Relaxed point defects in HfTiO4 (P-1)

Each is one defect in a periodic cell, named by the atoms that it adds and removes. Nearby atoms may have rearranged, and its site needn't be the most stable one. Unless it was free, the lattice is the bulk crystal's, which may come from another functional.

One interstitial H atom (HHf16O64Ti16, charge -1), loosely relaxed in r2SCAN:
97
Lattice="-0.4145 -0.9015 10.6613 9.552 -0.4514 5.3309 -0.945 9.5644 5.3319" pbc="T T T"
Hf -0.033 1.32 1.144
O 1.326 0.108 2.071
O 0.782 2.423 2.85
Ti 2.088 1.112 3.735
H 2.346 2.779 4.127
O 5.804 -0.049 4.742
O 0.827 0.055 4.707
O 0.502 5.021 4.669
O 3.548 1.401 4.978
O 0.782 2.462 5.712
O 5.661 2.451 5.759
O 0.39 7.504 5.754
O 3.236 4.064 5.954
Hf -0.228 0.842 6.46
Hf 4.679 0.82 6.537
Hf -0.592 5.88 6.471
Hf 4.258 5.853 6.488
Ti 1.997 3.191 7.009
Ti 6.893 3.191 6.962
Ti 1.631 8.275 7.041
O 5.993 -0.462 7.418
O 1.121 -0.386 7.377
O 0.743 4.616 7.366
O 5.61 4.605 7.379
O 7.956 1.679 7.611
O 3.162 1.725 7.674
O 2.79 6.736 7.665
O 0.727 1.946 8.298
O 5.238 6.935 8.343
O 0.369 6.958 8.331
O 5.595 1.906 8.354
O 7.645 4.047 8.611
O 2.777 4.062 8.604
O 2.407 9.082 8.638
Ti 6.76 0.443 9.007
Ti 1.874 0.47 9.014
Ti 1.51 5.484 9.003
Ti 6.368 5.465 9.01
Hf 4.127 2.801 9.499
Hf 8.994 2.826 9.49
Hf 3.745 7.827 9.513
O 0.638 -0.43 10.031
O 0.26 4.585 10.006
O 5.152 4.558 10.033
O 5.526 -0.442 10.059
O 3.14 1.177 10.246
O 8.008 1.197 10.234
O 2.763 6.179 10.25
O 7.649 6.188 10.238
O 0.57 2.031 11.004
O 5.428 2.022 11.084
O 0.192 7.039 11.068
O 5.073 6.982 11.091
O 3.044 3.635 11.231
O 7.935 3.649 11.289
O 2.721 8.586 11.324
O 7.561 8.645 11.296
Hf 4.444 0.394 11.833
Hf -0.821 5.42 11.796
Hf 4.051 5.387 11.843
Ti 1.802 2.763 12.264
Ti 6.693 2.752 12.308
Ti 6.337 7.723 12.309
Ti 1.439 7.761 12.324
O 5.785 -0.869 12.72
O 0.556 4.188 12.656
O 5.442 4.175 12.692
O 2.917 1.263 12.939
O 7.828 1.276 12.969
O 2.583 6.305 13.002
O 7.482 6.276 12.976
O 5.348 1.441 13.673
O 0.152 6.498 13.655
O 5.026 6.47 13.688
O 2.66 3.718 13.812
O 7.421 3.584 13.958
O 2.197 8.622 13.961
O 7.083 8.598 13.952
Ti 6.525 0.007 14.346
Ti 1.335 5.02 14.299
Ti 6.142 4.991 14.371
Hf 8.795 2.355 14.811
Hf 8.457 7.393 14.837
Hf 3.78 2.283 14.87
Hf 3.552 7.368 14.851
O 4.913 4.088 15.366
O 7.808 0.742 15.555
O 2.558 5.735 15.576
O 7.438 5.752 15.566
O 4.858 6.559 16.415
O 7.726 3.191 16.614
O 2.473 8.196 16.627
O 7.346 8.198 16.62
Ti 6.12 7.298 17.654
O 7.255 5.82 18.312
O 6.881 8.154 19.275
Hf 8.233 6.912 20.171

One interstitial H atom (HHf16O64Ti16, charge -3), loosely relaxed in r2SCAN:
97
Lattice="-0.4145 -0.9015 10.6613 9.552 -0.4514 5.3309 -0.945 9.5644 5.3319" pbc="T T T"
Hf 0.068 1.23 1.184
O 0.912 2.496 2.974
Ti 2.124 0.878 3.362
O 5.735 -0.019 4.685
O 0.468 5.034 4.673
O 0.878 0.118 4.808
O 3.345 1.656 4.944
O 5.675 2.457 5.746
O 0.364 7.501 5.695
O 0.739 2.534 5.764
O 3.298 4.106 5.969
Hf 4.604 0.857 6.435
Hf -0.173 0.844 6.461
Hf -0.557 5.88 6.469
Hf 4.282 5.884 6.502
Ti 2.057 3.17 6.956
Ti 6.942 3.164 6.976
Ti 1.547 8.343 7.089
O 0.805 4.598 7.336
O 5.661 4.616 7.348
O 1.102 -0.424 7.44
O 5.959 -0.37 7.366
O 8.044 1.675 7.64
O 3.17 1.676 7.699
O 2.828 6.698 7.707
O -0.209 9.221 7.777
O 0.752 1.925 8.325
O 5.612 1.97 8.348
O 0.376 6.856 8.298
O 5.278 6.935 8.332
O 2.805 4.009 8.611
O 7.66 4.019 8.614
O 2.402 8.968 8.756
Ti 1.87 0.46 9.039
Ti 6.727 0.465 9.001
Ti 6.391 5.439 8.986
Ti 1.546 5.456 8.967
Hf -0.981 8.008 9.423
Hf 4.133 2.787 9.541
Hf 9.017 2.792 9.515
Hf 3.774 7.742 9.518
O 5.484 -0.412 10.042
O 0.274 4.571 9.993
O 5.163 4.552 10.027
O 0.632 -0.458 10.078
O 7.997 1.184 10.245
O 7.653 6.175 10.189
O 3.122 1.171 10.303
O 2.783 6.134 10.279
O 0.539 2.051 11.031
O 0.242 7.071 11.03
O 5.443 2.007 11.102
O 5.064 6.991 11.091
O 3.078 3.614 11.303
O 7.935 3.657 11.298
O 2.702 8.612 11.335
O 7.494 8.654 11.271
Hf -0.775 5.445 11.729
Hf 4.447 0.366 11.83
Hf 4.07 5.383 11.852
H 1.612 0.042 12.178
Ti 1.794 2.709 12.311
Ti 6.72 2.744 12.329
Ti 1.443 7.749 12.339
Ti 6.304 7.758 12.325
O 0.59 4.207 12.641
O 5.839 -0.835 12.694
O 5.447 4.161 12.706
O 7.453 6.275 12.887
O 7.873 1.282 12.99
O 2.588 6.277 13.012
O 3.08 1.337 13.09
O 0.155 6.497 13.614
O 5.464 1.484 13.709
O 5.013 6.478 13.676
O 2.576 3.613 13.949
O 7.46 3.601 13.958
O 6.917 8.532 14.031
O 2.18 8.593 13.997
Ti 1.318 5.011 14.318
Ti 6.219 5.056 14.35
Ti 6.565 -0.001 14.361
Hf 8.808 2.337 14.832
Hf 3.923 2.34 14.857
Hf 3.541 7.365 14.883
O 4.983 4.134 15.359
O 7.51 5.806 15.494
O 7.819 0.724 15.59
O 2.581 5.713 15.582
O 4.897 6.581 16.405
O 7.734 3.207 16.615
O 7.386 8.215 16.622
O 2.538 8.158 16.66
Ti 6.167 7.315 17.628
O 7.282 5.815 18.257
O 6.898 8.144 19.276
Hf 8.245 6.883 20.154

One interstitial H atom (HHf16O64Ti16, charge -2, atomic moments summing to 0.9 μB), loosely relaxed in r2SCAN:
97
Lattice="-0.4145 -0.9015 10.6613 9.552 -0.4514 5.3309 -0.945 9.5644 5.3319" pbc="T T T"
Hf 0.078 1.209 1.2
O 0.939 2.449 2.984
Ti 2.106 0.885 3.457
O 5.737 -0.01 4.687
O 0.472 5.012 4.671
O 0.901 0.112 4.821
O 3.331 1.665 4.933
O 5.668 2.46 5.743
O 0.369 7.467 5.695
O 0.739 2.521 5.771
O 3.291 4.111 5.962
Hf 4.612 0.854 6.439
Hf -0.184 0.846 6.488
Hf -0.575 5.86 6.473
Hf 4.288 5.888 6.496
Ti 2.06 3.175 6.951
Ti 6.94 3.161 6.975
Ti 1.544 8.309 7.057
O 0.803 4.591 7.34
O 5.662 4.612 7.346
O 1.097 -0.431 7.446
O 5.96 -0.375 7.367
O 3.169 1.682 7.684
O 8.066 1.678 7.654
O 2.818 6.725 7.679
O -0.196 9.193 7.793
O 0.752 1.914 8.348
O 5.616 1.963 8.342
O 0.372 6.837 8.309
O 5.267 6.929 8.327
O 2.807 4.015 8.605
O 7.656 4.013 8.614
O 2.446 9.046 8.666
Ti 1.877 0.451 9.038
Ti 6.73 0.459 9.007
Ti 1.541 5.445 8.974
Ti 6.389 5.437 8.984
Hf -0.987 7.991 9.425
Hf 4.138 2.786 9.53
Hf 9.009 2.779 9.51
Hf 3.772 7.767 9.492
O 5.485 -0.411 10.047
O 0.29 4.56 10.007
O 5.161 4.553 10.027
O 0.652 -0.47 10.092
O 7.652 6.167 10.191
O 3.12 1.177 10.288
O 8.002 1.17 10.251
O 2.784 6.154 10.252
O 0.237 7.067 11.033
O 0.556 2.037 11.073
O 5.435 2.006 11.103
O 5.062 7.007 11.073
O 3.06 3.637 11.296
O 7.931 3.638 11.291
O 2.687 8.626 11.299
O 7.507 8.646 11.274
Hf -0.787 5.448 11.737
Hf 4.437 0.368 11.838
Hf 4.078 5.397 11.84
H 1.627 0.009 12.234
Ti 6.709 2.741 12.334
Ti 1.797 2.756 12.316
Ti 1.447 7.753 12.326
Ti 6.303 7.757 12.323
O 5.833 -0.834 12.699
O 0.578 4.211 12.658
O 5.441 4.158 12.704
O 7.448 6.269 12.892
O 7.871 1.282 13.005
O 2.587 6.285 12.992
O 3.073 1.379 13.073
O 0.156 6.499 13.623
O 5.465 1.485 13.708
O 5.014 6.48 13.66
O 2.561 3.629 13.959
O 7.467 3.602 13.955
O 6.921 8.531 14.027
O 2.196 8.608 13.971
Ti 1.303 5.025 14.339
Ti 6.222 5.055 14.343
Ti 6.569 0.003 14.364
Hf 8.809 2.334 14.847
Hf 3.926 2.355 14.844
Hf 3.549 7.37 14.868
O 4.979 4.142 15.357
O 7.51 5.8 15.497
O 7.829 0.714 15.603
O 2.578 5.727 15.572
O 4.893 6.589 16.399
O 7.737 3.202 16.616
O 2.51 8.171 16.638
O 7.389 8.213 16.621
Ti 6.163 7.32 17.626
O 7.278 5.819 18.264
O 6.898 8.147 19.276
Hf 8.238 6.882 20.158

One interstitial H atom (HHf32O128Ti32, charge +1), relaxed in r2SCAN:
193
Lattice="9.0214 10.0145 0.0014 -1.1523 9.1137 10.6626 9.3447 -0.9021 10.6615" pbc="T T T"
Ti 2.195 3.694 1.623
Ti 6.745 8.657 1.65
O 10.35 10.069 2.026
O 5.823 5.053 2.05
O 3.351 2.154 2.28
O 7.886 7.18 2.343
O 0.933 2.396 2.987
O 5.455 7.393 2.997
O 2.971 4.481 3.285
O 7.543 9.527 3.279
Ti 2.241 1.038 3.457
Ti 6.584 5.915 3.668
Hf 4.363 3.294 4.197
Hf 8.825 8.216 4.161
Hf 3.971 8.264 4.174
Hf 8.477 13.268 4.186
O 0.48 5.018 4.702
O 5.361 5.033 4.717
O 4.999 10.029 4.697
O 10.024 9.988 4.718
O 3.334 1.648 4.877
O 2.976 6.641 4.921
O 7.842 6.632 4.919
O 7.505 11.631 4.926
H 10.766 9.66 5.271
O 5.63 2.471 5.744
O 5.281 7.485 5.742
O 10.144 7.489 5.749
O 9.77 12.479 5.763
O 7.794 9.111 5.942
O 12.549 9.12 5.934
O 3.262 4.097 5.963
O 8.131 4.092 5.959
Hf 4.629 0.846 6.479
Hf 4.28 5.874 6.497
Hf 9.154 5.854 6.489
Hf 8.749 10.901 6.541
Ti 6.897 3.198 6.984
Ti 1.652 8.208 6.977
Ti 6.549 8.216 6.967
Ti 11.403 8.158 7.046
Ti 6.146 13.23 6.986
Ti 11.039 13.221 6.981
O 5.628 4.615 7.376
O 10.511 4.618 7.378
O 5.277 9.627 7.366
O 10.144 9.635 7.361
O 14.996 9.615 7.372
O 9.769 14.631 7.377
O 12.17 11.735 7.647
O 8.037 1.727 7.663
O 2.796 6.734 7.668
O 7.685 6.741 7.661
O 12.561 6.721 7.67
O 7.289 11.755 7.68
O 5.596 1.928 8.325
O 0.356 6.94 8.325
O 5.243 6.944 8.325
O 10.131 6.947 8.336
O 4.864 11.945 8.326
O 9.732 11.946 8.341
O 2.764 4.047 8.621
O 7.65 4.054 8.617
O 2.406 9.061 8.61
O 7.299 9.078 8.601
O 12.162 9.053 8.624
O 6.906 14.075 8.623
Ti 6.74 0.461 9.004
Ti 1.496 5.466 9.011
Ti 6.378 5.469 9.01
Ti 11.267 5.456 9.023
Ti 6.015 10.48 9.007
Ti 10.887 10.482 9.01
Hf 9.001 2.802 9.499
Hf 3.753 7.803 9.498
Hf 8.635 7.819 9.506
Hf 13.527 7.812 9.514
Hf 3.39 12.818 9.498
Hf 8.26 12.826 9.52
Hf 13.147 12.818 9.507
Hf 7.896 17.829 9.494
O 5.145 4.573 10.033
O 10.027 4.567 10.035
O -0.107 9.582 10.025
O 4.78 9.576 10.031
O 9.659 9.582 10.031
O 14.538 9.58 10.039
O 4.406 14.589 10.039
O 9.283 14.589 10.041
O 8.002 1.183 10.248
O 7.638 6.196 10.25
O 2.399 11.199 10.239
O 12.151 11.197 10.246
O 2.754 6.19 10.253
O 12.524 6.193 10.256
O 7.267 11.199 10.255
O 6.902 16.212 10.255
O 10.308 2.019 11.068
O 5.063 7.027 11.069
O 9.942 7.03 11.07
O 14.832 7.03 11.074
O 4.703 12.037 11.064
O 9.571 12.038 11.078
O 14.453 12.035 11.076
O 9.207 17.044 11.064
O 7.929 3.641 11.289
O 12.801 3.646 11.285
O 2.676 8.645 11.268
O 7.559 8.648 11.284
O 12.445 8.645 11.296
O 17.315 8.645 11.278
O 7.185 13.661 11.295
O 12.07 13.655 11.291
Hf 9.296 0.396 11.803
Hf 4.07 5.405 11.815
Hf 8.937 5.419 11.812
Hf 13.827 5.413 11.817
Hf 3.728 10.401 11.78
Hf 8.576 10.418 11.821
Hf 13.46 10.415 11.821
Hf 8.212 15.424 11.814
Ti 6.325 7.75 12.308
Ti 11.204 7.752 12.314
Ti 5.954 12.759 12.314
Ti 10.835 12.759 12.312
Ti 15.715 12.761 12.312
Ti 10.472 17.748 12.287
O 10.304 4.176 12.698
O 5.06 9.168 12.699
O 9.934 9.168 12.704
O 14.83 9.166 12.711
O 9.563 14.179 12.705
O 14.447 14.175 12.707
O 7.466 6.283 12.993
O 12.351 6.278 12.998
O 7.089 11.289 12.996
O 11.98 11.29 12.992
O 16.859 11.288 12.998
O 11.607 16.295 12.993
O 5.027 6.485 13.66
O 9.912 6.486 13.663
O 4.636 11.488 13.655
O 9.537 11.493 13.661
O 14.426 11.489 13.664
O 9.18 16.512 13.662
O 2.242 8.635 13.896
O 7.067 8.607 13.949
O 11.957 8.606 13.949
O 7.446 3.596 13.953
O 6.698 13.613 13.951
O 11.583 13.613 13.951
Ti 6.177 5.012 14.342
Ti 5.797 10.02 14.344
Ti 10.684 10.022 14.341
Ti 15.574 10.025 14.34
Ti 10.317 15.023 14.342
Ti 11.059 5.019 14.351
Hf 8.43 7.362 14.836
Hf 8.057 12.364 14.836
Hf 12.943 12.364 14.833
Hf 12.573 17.366 14.828
O 4.553 9.125 15.368
O 9.447 9.131 15.365
O 9.074 14.14 15.363
O 13.961 14.136 15.368
O 7.431 5.742 15.583
O 7.054 10.749 15.582
O 11.947 10.745 15.58
O 11.57 15.758 15.58
O 9.739 6.575 16.399
O 9.361 11.587 16.402
O 14.253 11.585 16.401
O 13.863 16.602 16.4
O 7.345 8.199 16.619
O 12.238 8.194 16.616
O 11.861 13.204 16.618
O 16.739 13.2 16.621
Hf 8.738 4.961 17.149
Hf 8.366 9.966 17.149
Hf 13.252 9.966 17.147
Hf 12.882 14.97 17.141
Ti 10.624 12.31 17.64
Ti 15.132 17.32 17.641
O 9.726 8.719 18.031
O 14.228 13.73 18.042
O 11.769 10.84 18.316
O 16.279 15.851 18.324
O 9.331 11.045 18.99
O 13.847 16.056 18.993
O 6.859 8.162 19.272
O 11.375 13.16 19.281
Ti 10.478 9.573 19.666
Ti 14.985 14.587 19.681
